Relaxed structures from a DFT study of a free-standing 0.8 nm thick (0001) film of MoP (P-6m2); 5 atomic layers, both faces Mo-terminated

They can include metastable forms, forms that only their symmetry keeps from distorting, and reference structures, such as a clean host or a free molecule. Many lattices were held, and may come from another functional.

A film (3 Mo and 2 P atoms), relaxed in PBEsol:
5
Lattice="3.2359 0 0 1.618 2.8024 0 0 0 21.4" pbc="T T F"
Mo 0 0 7.659
P 1.618 0.934 9.063
Mo 0 0 10.7
P 1.618 0.934 12.337
Mo 0 0 13.741

A film (3 Mo and 2 P atoms), relaxed in r2SCAN:
5
Lattice="3.2359 0 0 1.618 2.8024 0 0 0 21.4" pbc="T T F"
Mo 0 0 7.624
P 1.618 0.934 9.04
Mo 0 0 10.7
P 1.618 0.934 12.36
Mo 0 0 13.776

A film (3 Mo and 2 P atoms, net moment 0.7 μB), relaxed in r2SCAN:
5
Lattice="3.2359 0 0 1.618 2.8024 0 0 0 21.4" pbc="T T F"
Mo 0 0 7.622
P 1.618 0.934 9.041
Mo 0 0 10.7
P 1.618 0.934 12.359
Mo 0 0 13.778
